Relaxed structures from a DFT study of the etch step (*O)2SiF2 + HF(g) + HF(g) → (*O)SiF3 + *OH + HF(g) (HF breaking the Si-O back bond, with a second HF as the proton's relay) on amorphous SiO2 with 4.1 F per nm²

They can include metastable forms, forms that only their symmetry keeps from distorting, and reference structures, such as a clean host or a free molecule. Many lattices were held, and may come from another functional. Learned potentials proposed many of the starting structures, and made any amorphous part.

A slab (8 F, 8 H, 54 O and 29 Si atoms), relaxed in r2SCAN+rVV10 with the first 34 atoms held:
99
Lattice="12.0481 0 0 -0.1842 12.0409 0 0 0 25" pbc="T T F"
H 6.495 8.504 6
H 1.397 2.37 6.221
H 5.891 4.253 6.189
H 11.44 11.547 6.235
O 0.269 11.591 6.618
O 0.771 2.226 6.933
O 8.161 3.645 7.092
H 10.633 4.226 7.212
Si 6.606 3.958 7.436
Si 6.571 8.685 7.449
Si 0.771 0.764 7.654
O 7.192 10.182 7.744
H 2.94 4.14 7.884
Si 9.444 3.98 8.027
O 5.941 2.668 8.148
O 7.549 7.546 8.092
O 5.076 8.57 8.086
O 2.237 0.405 8.21
O 6.488 5.182 8.481
O 9.145 0.083 8.704
O 11.695 0.874 8.784
O 9.067 5.368 8.81
O 3.884 10.753 8.875
O 9.703 2.679 8.951
Si 7.654 6.183 8.968
Si 7.948 10.878 9.001
Si 3.326 0.06 9.347
Si 10.2 1.178 9.301
Si 4.285 9.267 9.312
O 8.806 9.659 9.647
O 2.968 8.441 9.835
O 6.863 11.426 10.101
O 5.329 9.28 10.562
O 2.308 11.819 10.685
Si 3.01 4.292 9.327
O 2.993 5.888 9.461
O 4.47 1.166 9.661
Si 5.359 2.519 9.662
O 4.383 3.754 9.988
O 1.807 3.57 10.141
O 7.334 6.438 10.53
Si 2.84 7.021 10.57
O 6.536 2.631 10.784
O 10.349 1.095 10.903
Si 9.181 9.483 11.225
O 1.391 6.793 11.274
O 10.664 10.017 11.501
O 11.743 3.279 11.554
O 4.116 7.029 11.582
O 9.054 3.189 11.735
Si 1.313 3.302 11.664
O 9.012 7.969 11.748
Si 7.102 11.503 11.709
Si 10.461 2.369 11.911
Si 4.966 8.389 11.914
Si 7.619 2.46 11.973
Si 7.671 7.081 11.97
Si 2.004 0.278 12.139
O 7.949 0.881 12.059
O 8.145 10.355 12.102
O 1.963 1.912 12.22
O 0.323 11.797 12.359
O 6.4 7.943 12.489
O 1.734 4.571 12.618
Si 1.188 6.104 12.733
O 5.841 11.368 12.723
Si 11.401 10.603 12.813
O 3.999 9.253 12.876
O 8.004 5.952 13.071
O 2.749 11.605 13.26
O 10.716 1.835 13.403
O 11.721 6.063 13.351
O 0.198 9.34 13.375
O 7.126 2.854 13.472
O 1.926 7.179 13.717
O 10.345 11.264 13.863
Si 3.361 10.271 13.963
Si 1.136 8.465 14.366
Si 5.873 11.435 14.363
Si 10.25 0.711 14.457
F 9.341 4.253 14.463
Si 8.579 5.642 14.529
O 8.721 1.054 14.833
Si 7.372 1.944 14.807
O 6.144 0.901 14.898
Si 11.362 6.418 14.905
O 2.272 9.486 14.881
F 7.137 10.642 14.876
O 4.547 10.754 14.94
O 9.757 6.678 15.011
F 7.232 8.009 15.089
H 7.709 8.778 15.338
O 0.093 7.755 15.406
F 7.47 5.497 15.609
H 9.573 8.298 15.678
F 11.118 0.856 15.758
F 11.761 5.217 15.831
F 9.357 9.191 15.88
F 7.327 2.869 16.066

A slab (8 F, 8 H, 54 O and 29 Si atoms), relaxed in r2SCAN+rVV10 with the first 34 atoms held:
99
Lattice="12.0481 0 0 -0.1842 12.0409 0 0 0 25" pbc="T T F"
H 6.495 8.504 6
H 1.397 2.37 6.221
H 5.891 4.253 6.189
H 11.44 11.547 6.235
O 0.269 11.591 6.618
O 0.771 2.226 6.933
O 8.161 3.645 7.092
H 10.633 4.226 7.212
Si 6.606 3.958 7.436
Si 6.571 8.685 7.449
Si 0.771 0.764 7.654
O 7.192 10.182 7.744
H 2.94 4.14 7.884
Si 9.444 3.98 8.027
O 5.941 2.668 8.148
O 7.549 7.546 8.092
O 5.076 8.57 8.086
O 2.237 0.405 8.21
O 6.488 5.182 8.481
O 9.145 0.083 8.704
O 11.695 0.874 8.784
O 9.067 5.368 8.81
O 3.884 10.753 8.875
O 9.703 2.679 8.951
Si 7.654 6.183 8.968
Si 7.948 10.878 9.001
Si 3.326 0.06 9.347
Si 10.2 1.178 9.301
Si 4.285 9.267 9.312
O 8.806 9.659 9.647
O 2.968 8.441 9.835
O 6.863 11.426 10.101
O 5.329 9.28 10.562
O 2.308 11.819 10.685
Si 3.014 4.298 9.331
O 3.008 5.893 9.466
O 4.473 1.164 9.662
Si 5.362 2.518 9.669
O 4.387 3.753 9.989
O 1.81 3.587 10.153
O 7.281 6.458 10.511
Si 2.838 7.023 10.579
O 6.52 2.621 10.823
O 10.334 1.082 10.903
Si 9.185 9.452 11.221
O 1.391 6.791 11.276
O 11.727 3.266 11.534
O 10.675 9.96 11.51
O 4.12 7.037 11.588
O 9.047 3.183 11.737
Si 1.295 3.315 11.669
O 8.977 7.936 11.724
Si 7.116 11.486 11.704
Si 10.452 2.359 11.904
Si 4.948 8.409 11.916
Si 7.621 2.446 12.001
Si 7.62 7.084 11.954
Si 1.99 0.285 12.133
O 7.944 0.865 12.082
O 8.169 10.35 12.1
O 1.941 1.917 12.217
O 0.312 11.784 12.339
O 6.388 8.001 12.517
O 1.67 4.58 12.64
Si 1.152 6.129 12.749
O 5.852 11.322 12.712
Si 11.425 10.565 12.807
O 3.968 9.278 12.857
O 7.796 5.916 13.05
O 11.683 6.161 13.336
O 2.734 11.625 13.268
O 10.693 1.83 13.402
O 0.249 9.331 13.374
O 7.208 2.817 13.534
O 1.954 7.178 13.71
O 10.368 11.23 13.864
Si 3.341 10.284 13.959
Si 5.879 11.37 14.344
Si 1.173 8.452 14.388
Si 10.297 0.683 14.457
Si 7.338 5.817 14.59
F 5.945 5.096 14.679
O 9.71 7.305 14.665
Si 11.168 6.655 14.817
F 7.103 10.476 14.84
O 6.211 0.813 14.904
O 8.772 0.983 14.894
Si 7.422 1.876 14.851
O 2.29 9.493 14.903
O 4.541 10.74 14.933
F 7.106 7.214 15.277
H 9.487 8.042 15.265
F 8.387 4.979 15.389
O 0.16 7.761 15.442
F 11.209 0.841 15.724
F 11.185 5.397 15.759
H 8.355 9.821 15.763
F 7.322 2.75 16.14
F 9.116 9.449 16.161

A slab (8 F, 8 H, 54 O and 29 Si atoms), relaxed in r2SCAN+rVV10 with the first 34 atoms held:
99
Lattice="12.0481 0 0 -0.1842 12.0409 0 0 0 25" pbc="T T F"
H 6.495 8.504 6
H 1.397 2.37 6.221
H 5.891 4.253 6.189
H 11.44 11.547 6.235
O 0.269 11.591 6.618
O 0.771 2.226 6.933
O 8.161 3.645 7.092
H 10.633 4.226 7.212
Si 6.606 3.958 7.436
Si 6.571 8.685 7.449
Si 0.771 0.764 7.654
O 7.192 10.182 7.744
H 2.94 4.14 7.884
Si 9.444 3.98 8.027
O 5.941 2.668 8.148
O 7.549 7.546 8.092
O 5.076 8.57 8.086
O 2.237 0.405 8.21
O 6.488 5.182 8.481
O 9.145 0.083 8.704
O 11.695 0.874 8.784
O 9.067 5.368 8.81
O 3.884 10.753 8.875
O 9.703 2.679 8.951
Si 7.654 6.183 8.968
Si 7.948 10.878 9.001
Si 3.326 0.06 9.347
Si 10.2 1.178 9.301
Si 4.285 9.267 9.312
O 8.806 9.659 9.647
O 2.968 8.441 9.835
O 6.863 11.426 10.101
O 5.329 9.28 10.562
O 2.308 11.819 10.685
Si 3.01 4.291 9.332
O 2.999 5.886 9.477
O 4.482 1.156 9.621
Si 5.356 2.512 9.659
O 4.377 3.741 9.998
O 1.798 3.576 10.14
O 7.3 6.455 10.519
Si 2.847 7.025 10.581
O 6.582 2.67 10.733
O 10.322 1.092 10.906
Si 9.191 9.473 11.219
O 1.402 6.807 11.293
O 11.708 3.302 11.518
O 10.681 9.98 11.493
O 4.128 7.037 11.588
Si 1.278 3.315 11.655
O 8.997 7.961 11.74
Si 7.095 11.478 11.711
O 9.044 3.176 11.779
Si 10.46 2.366 11.908
Si 4.962 8.404 11.925
Si 7.605 2.447 11.952
Si 7.651 7.085 11.955
Si 1.992 0.288 12.133
O 7.898 0.873 12.09
O 8.183 10.371 12.097
O 1.887 1.919 12.226
O 0.3 11.805 12.309
F 4.589 1.669 12.43
O 6.4 7.959 12.526
O 1.69 4.573 12.624
Si 1.172 6.115 12.748
O 5.859 11.268 12.734
H 4.426 2.513 12.831
Si 11.424 10.593 12.79
O 3.979 9.255 12.883
O 7.968 5.92 13.027
O 11.698 6.107 13.345
O 0.253 9.355 13.346
O 2.68 11.582 13.278
O 10.757 1.832 13.393
O 7.085 2.854 13.469
F 4.759 3.965 13.464
H 5.681 3.743 13.56
O 1.921 7.166 13.748
O 10.373 11.248 13.862
Si 3.336 10.272 13.972
Si 10.293 0.705 14.441
Si 1.138 8.467 14.376
Si 5.888 11.363 14.368
Si 8.533 5.682 14.508
F 9.178 4.241 14.576
O 8.764 1.071 14.814
Si 7.391 1.906 14.8
O 6.201 0.835 14.892
Si 11.289 6.493 14.885
O 9.691 6.72 14.926
O 2.278 9.47 14.914
F 7.108 10.52 14.899
O 4.525 10.758 14.944
O 0.05 7.807 15.394
F 7.35 5.758 15.528
F 11.148 0.846 15.751
F 11.662 5.29 15.828
F 7.293 2.869 16.03

A slab (8 F, 8 H, 54 O and 29 Si atoms), relaxed in r2SCAN+rVV10 with the first 34 atoms held:
99
Lattice="12.0481 0 0 -0.1842 12.0409 0 0 0 25" pbc="T T F"
H 6.495 8.504 6
H 1.397 2.37 6.221
H 5.891 4.253 6.189
H 11.44 11.547 6.235
O 0.269 11.591 6.618
O 0.771 2.226 6.933
O 8.161 3.645 7.092
H 10.633 4.226 7.212
Si 6.606 3.958 7.436
Si 6.571 8.685 7.449
Si 0.771 0.764 7.654
O 7.192 10.182 7.744
H 2.94 4.14 7.884
Si 9.444 3.98 8.027
O 5.941 2.668 8.148
O 7.549 7.546 8.092
O 5.076 8.57 8.086
O 2.237 0.405 8.21
O 6.488 5.182 8.481
O 9.145 0.083 8.704
O 11.695 0.874 8.784
O 9.067 5.368 8.81
O 3.884 10.753 8.875
O 9.703 2.679 8.951
Si 7.654 6.183 8.968
Si 7.948 10.878 9.001
Si 3.326 0.06 9.347
Si 10.2 1.178 9.301
Si 4.285 9.267 9.312
O 8.806 9.659 9.647
O 2.968 8.441 9.835
O 6.863 11.426 10.101
O 5.329 9.28 10.562
O 2.308 11.819 10.685
Si 3.012 4.303 9.328
O 3.013 5.897 9.46
O 4.472 1.163 9.661
Si 5.351 2.519 9.655
O 4.381 3.751 9.989
O 1.805 3.592 10.144
O 7.319 6.448 10.522
Si 2.853 7.024 10.578
O 6.537 2.628 10.774
O 10.334 1.098 10.905
Si 9.192 9.481 11.22
O 1.403 6.788 11.274
O 11.738 3.281 11.54
O 10.67 10.031 11.489
O 4.134 7.033 11.583
Si 1.311 3.317 11.666
O 9.024 7.963 11.733
Si 7.1 11.483 11.709
O 9.046 3.18 11.771
Si 10.467 2.369 11.913
Si 4.969 8.397 11.931
Si 7.614 2.438 11.955
Si 7.67 7.094 11.952
Si 2.006 0.29 12.138
O 7.937 0.869 12.077
O 8.161 10.355 12.1
O 1.965 1.924 12.211
O 0.317 11.823 12.352
O 6.429 7.987 12.495
O 1.707 4.578 12.634
Si 1.173 6.118 12.739
O 5.846 11.339 12.726
O 3.977 9.284 12.843
Si 11.412 10.614 12.801
O 7.982 5.936 13.034
O 11.701 6.098 13.342
O 0.22 9.36 13.346
O 2.744 11.623 13.268
O 10.738 1.842 13.405
O 7.053 2.831 13.456
H 5.812 3.968 13.543
F 5.071 4.556 13.481
O 1.912 7.191 13.716
O 10.353 11.266 13.866
Si 3.352 10.274 13.959
H 4.899 6.064 14.259
Si 1.132 8.479 14.361
Si 5.894 11.367 14.367
Si 10.269 0.718 14.454
Si 8.542 5.68 14.513
F 9.173 4.229 14.555
F 4.776 6.942 14.562
O 8.74 1.088 14.825
Si 7.362 1.916 14.808
O 6.177 0.837 14.907
Si 11.307 6.484 14.888
O 9.708 6.703 14.944
O 2.262 9.502 14.882
F 7.14 10.541 14.856
O 4.545 10.732 14.939
O 0.061 7.806 15.389
F 7.364 5.735 15.538
F 11.121 0.856 15.766
F 11.697 5.282 15.823
F 7.253 2.892 16.023

A slab (8 F, 8 H, 54 O and 29 Si atoms), relaxed in r2SCAN+rVV10 with the first 34 atoms held:
99
Lattice="12.0481 0 0 -0.1842 12.0409 0 0 0 25" pbc="T T F"
H 6.495 8.504 6
H 1.397 2.37 6.221
H 5.891 4.253 6.189
H 11.44 11.547 6.235
O 0.269 11.591 6.618
O 0.771 2.226 6.933
O 8.161 3.645 7.092
H 10.633 4.226 7.212
Si 6.606 3.958 7.436
Si 6.571 8.685 7.449
Si 0.771 0.764 7.654
O 7.192 10.182 7.744
H 2.94 4.14 7.884
Si 9.444 3.98 8.027
O 5.941 2.668 8.148
O 7.549 7.546 8.092
O 5.076 8.57 8.086
O 2.237 0.405 8.21
O 6.488 5.182 8.481
O 9.145 0.083 8.704
O 11.695 0.874 8.784
O 9.067 5.368 8.81
O 3.884 10.753 8.875
O 9.703 2.679 8.951
Si 7.654 6.183 8.968
Si 7.948 10.878 9.001
Si 3.326 0.06 9.347
Si 10.2 1.178 9.301
Si 4.285 9.267 9.312
O 8.806 9.659 9.647
O 2.968 8.441 9.835
O 6.863 11.426 10.101
O 5.329 9.28 10.562
O 2.308 11.819 10.685
Si 3.015 4.293 9.327
O 3.016 5.889 9.458
O 4.472 1.161 9.659
Si 5.358 2.514 9.657
O 4.383 3.745 9.993
O 1.806 3.577 10.138
O 7.328 6.428 10.53
Si 2.849 7.02 10.568
O 6.547 2.612 10.762
O 10.352 1.105 10.904
Si 9.182 9.484 11.223
O 1.397 6.783 11.259
O 10.647 10.052 11.52
O 11.744 3.289 11.558
O 4.123 7.03 11.585
Si 1.316 3.308 11.663
O 9.04 7.955 11.686
Si 7.101 11.499 11.708
O 9.047 3.19 11.752
Si 10.462 2.378 11.911
Si 4.984 8.382 11.92
Si 7.614 2.446 11.962
Si 7.708 7.077 11.958
Si 1.995 0.278 12.137
O 7.967 0.87 12.057
O 8.12 10.33 12.106
O 1.96 1.912 12.213
O 0.311 11.809 12.38
O 6.423 7.922 12.494
O 1.748 4.574 12.615
Si 1.196 6.108 12.726
O 5.841 11.387 12.732
Si 11.385 10.62 12.841
O 4.029 9.26 12.882
O 8.092 5.939 13.037
O 2.744 11.595 13.248
O 10.709 1.858 13.41
O 7.057 2.829 13.437
O 11.74 6.059 13.357
O 0.174 9.356 13.403
O 1.931 7.201 13.69
O 10.325 11.29 13.893
Si 3.356 10.263 13.96
Si 1.129 8.465 14.369
Si 5.837 11.458 14.367
Si 10.23 0.749 14.469
Si 8.589 5.654 14.529
F 8.376 8.469 14.459
F 9.067 4.149 14.602
H 7.795 9.196 14.572
O 8.7 1.106 14.845
Si 7.337 1.977 14.8
O 6.136 0.905 14.928
Si 11.421 6.378 14.936
O 2.268 9.487 14.877
F 7.096 10.634 14.893
O 4.516 10.784 14.947
O 9.832 6.487 15.096
F 5.597 8.012 15.346
H 6.161 7.279 15.445
O 0.117 7.742 15.419
F 7.359 5.851 15.504
F 11.086 0.9 15.778
F 11.959 5.185 15.809
F 7.226 2.932 16.035

A slab (8 F, 8 H, 54 O and 29 Si atoms), relaxed in r2SCAN+rVV10 with the first 34 atoms held:
99
Lattice="12.0481 0 0 -0.1842 12.0409 0 0 0 25" pbc="T T F"
H 6.495 8.504 6
H 1.397 2.37 6.221
H 5.891 4.253 6.189
H 11.44 11.547 6.235
O 0.269 11.591 6.618
O 0.771 2.226 6.933
O 8.161 3.645 7.092
H 10.633 4.226 7.212
Si 6.606 3.958 7.436
Si 6.571 8.685 7.449
Si 0.771 0.764 7.654
O 7.192 10.182 7.744
H 2.94 4.14 7.884
Si 9.444 3.98 8.027
O 5.941 2.668 8.148
O 7.549 7.546 8.092
O 5.076 8.57 8.086
O 2.237 0.405 8.21
O 6.488 5.182 8.481
O 9.145 0.083 8.704
O 11.695 0.874 8.784
O 9.067 5.368 8.81
O 3.884 10.753 8.875
O 9.703 2.679 8.951
Si 7.654 6.183 8.968
Si 7.948 10.878 9.001
Si 3.326 0.06 9.347
Si 10.2 1.178 9.301
Si 4.285 9.267 9.312
O 8.806 9.659 9.647
O 2.968 8.441 9.835
O 6.863 11.426 10.101
O 5.329 9.28 10.562
O 2.308 11.819 10.685
Si 3.01 4.29 9.326
O 2.993 5.886 9.46
O 4.468 1.165 9.66
Si 5.357 2.517 9.658
O 4.38 3.75 9.99
O 1.802 3.57 10.136
O 7.341 6.441 10.531
Si 2.849 7.021 10.567
O 6.542 2.624 10.766
O 10.352 1.102 10.904
Si 9.18 9.483 11.223
O 1.401 6.803 11.276
O 10.659 10.04 11.491
O 11.743 3.284 11.56
O 4.121 7.025 11.58
O 9.046 3.189 11.743
Si 1.314 3.301 11.66
O 9.03 7.966 11.732
Si 7.101 11.498 11.712
Si 10.457 2.375 11.913
Si 4.981 8.38 11.915
Si 7.61 2.454 11.966
Si 7.697 7.073 11.977
Si 2.006 0.282 12.137
O 7.953 0.877 12.054
O 8.14 10.347 12.101
O 1.97 1.916 12.218
O 0.32 11.816 12.364
O 6.407 7.916 12.499
O 1.744 4.573 12.611
Si 1.19 6.101 12.722
O 5.846 11.364 12.735
Si 11.382 10.633 12.804
O 4.007 9.239 12.88
O 8.067 5.927 13.049
O 11.722 6.058 13.328
O 2.75 11.598 13.253
O 10.711 1.851 13.408
O 7.067 2.843 13.444
O 0.174 9.367 13.377
O 1.898 7.177 13.733
O 10.319 11.287 13.851
Si 3.368 10.268 13.956
Si 1.119 8.482 14.344
Si 5.878 11.435 14.379
Si 10.219 0.734 14.457
F 9.156 4.148 14.532
Si 8.562 5.621 14.541
F 7.963 8.226 14.688
O 8.694 1.094 14.83
Si 7.33 1.966 14.798
O 6.115 0.908 14.902
Si 11.398 6.36 14.898
O 2.262 9.488 14.868
O 4.545 10.745 14.942
F 7.138 10.668 14.915
O 9.82 6.483 15.091
H 8.627 8.658 15.201
O 0.029 7.791 15.381
F 7.384 5.661 15.563
F 11.085 0.857 15.763
F -0.04 5.22 15.787
H 10.729 8.779 15.895
F 7.254 2.906 16.045
F 9.937 9.278 16.037

A slab (7 F, 7 H, 54 O and 29 Si atoms), relaxed in r2SCAN+rVV10 with the first 34 atoms held:
97
Lattice="12.0481 0 0 -0.1842 12.0409 0 0 0 25" pbc="T T F"
H 6.495 8.504 6
H 1.397 2.37 6.221
H 5.891 4.253 6.189
H 11.44 11.547 6.235
O 0.269 11.591 6.618
O 0.771 2.226 6.933
O 8.161 3.645 7.092
H 10.633 4.226 7.212
Si 6.606 3.958 7.436
Si 6.571 8.685 7.449
Si 0.771 0.764 7.654
O 7.192 10.182 7.744
H 2.94 4.14 7.884
Si 9.444 3.98 8.027
O 5.941 2.668 8.148
O 7.549 7.546 8.092
O 5.076 8.57 8.086
O 2.237 0.405 8.21
O 6.488 5.182 8.481
O 9.145 0.083 8.704
O 11.695 0.874 8.784
O 9.067 5.368 8.81
O 3.884 10.753 8.875
O 9.703 2.679 8.951
Si 7.654 6.183 8.968
Si 7.948 10.878 9.001
Si 3.326 0.06 9.347
Si 10.2 1.178 9.301
Si 4.285 9.267 9.312
O 8.806 9.659 9.647
O 2.968 8.441 9.835
O 6.863 11.426 10.101
O 5.329 9.28 10.562
O 2.308 11.819 10.685
Si 3.016 4.294 9.33
O 2.998 5.888 9.477
O 4.471 1.165 9.662
Si 5.361 2.516 9.66
O 4.388 3.751 9.992
O 1.813 3.567 10.143
O 7.285 6.451 10.505
Si 2.839 7.026 10.582
O 6.547 2.621 10.778
O 10.355 1.109 10.904
Si 9.175 9.46 11.224
O 1.386 6.791 11.281
O 10.654 9.998 11.529
O 11.742 3.297 11.553
O 4.115 7.041 11.595
Si 1.316 3.307 11.665
O 9.008 7.931 11.678
Si 7.113 11.499 11.712
O 9.061 3.216 11.763
Si 10.471 2.377 11.909
Si 4.99 8.386 11.925
O 7.991 0.876 12.037
Si 7.626 2.445 11.967
Si 7.672 7.047 11.956
Si 1.993 0.271 12.137
O 8.134 10.333 12.1
O 1.942 1.906 12.221
O 0.315 11.777 12.364
O 6.418 7.924 12.522
O 1.731 4.573 12.622
Si 1.181 6.107 12.746
O 5.865 11.413 12.749
H 8.62 5.218 12.812
Si 11.393 10.587 12.837
O 4.046 9.267 12.896
O 7.973 5.896 13.041
O 2.745 11.601 13.252
O 10.713 1.859 13.41
O 11.728 6.06 13.409
O 0.18 9.336 13.432
O 7.147 2.84 13.463
O 1.939 7.187 13.707
O 10.345 11.274 13.886
Si 3.375 10.282 13.966
Si 1.152 8.458 14.39
F 8.766 8.498 14.447
Si 5.889 11.452 14.394
Si 10.262 0.727 14.466
Si 7.389 1.969 14.819
O 8.74 1.079 14.858
O 2.294 9.486 14.881
F 7.111 10.607 14.909
O 6.176 0.915 14.951
Si 11.484 6.33 15.012
O 4.538 10.8 14.95
O 9.917 6.367 15.354
O 0.161 7.725 15.459
Si 8.78 7.467 15.63
F 11.144 0.886 15.757
F 0.072 5.128 15.8
F 7.378 6.804 15.787
F 7.381 2.968 16.022
F 9.098 8.254 16.946

A slab (7 F, 7 H, 54 O and 29 Si atoms), relaxed in r2SCAN+rVV10 with the first 34 atoms held:
97
Lattice="12.0481 0 0 -0.1842 12.0409 0 0 0 25" pbc="T T F"
H 6.495 8.504 6
H 1.397 2.37 6.221
H 5.891 4.253 6.189
H 11.44 11.547 6.235
O 0.269 11.591 6.618
O 0.771 2.226 6.933
O 8.161 3.645 7.092
H 10.633 4.226 7.212
Si 6.606 3.958 7.436
Si 6.571 8.685 7.449
Si 0.771 0.764 7.654
O 7.192 10.182 7.744
H 2.94 4.14 7.884
Si 9.444 3.98 8.027
O 5.941 2.668 8.148
O 7.549 7.546 8.092
O 5.076 8.57 8.086
O 2.237 0.405 8.21
O 6.488 5.182 8.481
O 9.145 0.083 8.704
O 11.695 0.874 8.784
O 9.067 5.368 8.81
O 3.884 10.753 8.875
O 9.703 2.679 8.951
Si 7.654 6.183 8.968
Si 7.948 10.878 9.001
Si 3.326 0.06 9.347
Si 10.2 1.178 9.301
Si 4.285 9.267 9.312
O 8.806 9.659 9.647
O 2.968 8.441 9.835
O 6.863 11.426 10.101
O 5.329 9.28 10.562
O 2.308 11.819 10.685
Si 3.018 4.297 9.328
O 2.996 5.891 9.476
O 4.468 1.167 9.661
Si 5.358 2.518 9.658
O 4.391 3.757 9.99
O 1.82 3.566 10.141
O 7.275 6.461 10.506
Si 2.832 7.027 10.581
O 6.542 2.622 10.775
O 10.356 1.091 10.903
Si 9.172 9.461 11.227
O 1.377 6.795 11.277
O 11.748 3.288 11.533
O 10.652 9.996 11.537
O 4.106 7.042 11.598
O 9.067 3.192 11.704
Si 1.317 3.309 11.661
O 9.003 7.936 11.697
Si 7.105 11.5 11.711
Si 10.472 2.377 11.892
Si 7.64 2.458 11.947
Si 4.98 8.391 11.923
Si 7.671 7.05 11.958
Si 1.991 0.275 12.136
O 7.959 0.88 12.069
O 8.134 10.339 12.1
O 1.947 1.909 12.221
O 0.313 11.782 12.364
O 6.403 7.918 12.522
O 1.725 4.579 12.618
Si 1.173 6.114 12.744
O 5.847 11.391 12.732
Si 11.387 10.597 12.842
O 4.037 9.269 12.898
O 8.092 5.913 13.018
O 2.741 11.606 13.253
O 10.711 1.873 13.399
O 7.17 2.906 13.443
H 7.433 5.337 13.42
O 11.728 6.069 13.417
O 0.173 9.35 13.449
O 1.938 7.199 13.699
O 10.336 11.292 13.884
Si 3.372 10.288 13.967
Si 1.151 8.464 14.394
Si 5.882 11.47 14.373
Si 10.259 0.749 14.459
F 8.721 8.469 14.501
Si 7.387 1.999 14.789
O 6.167 0.95 14.885
O 8.738 1.117 14.856
O 2.295 9.49 14.886
F 7.114 10.649 14.905
O 4.538 10.815 14.947
Si 11.493 6.328 15.021
O 9.937 6.359 15.401
O 0.169 7.725 15.467
Si 8.729 7.383 15.633
F 7.362 6.621 15.662
F 11.139 0.906 15.751
F 0.096 5.126 15.799
F 7.34 2.997 15.995
F 8.89 8.122 17.003
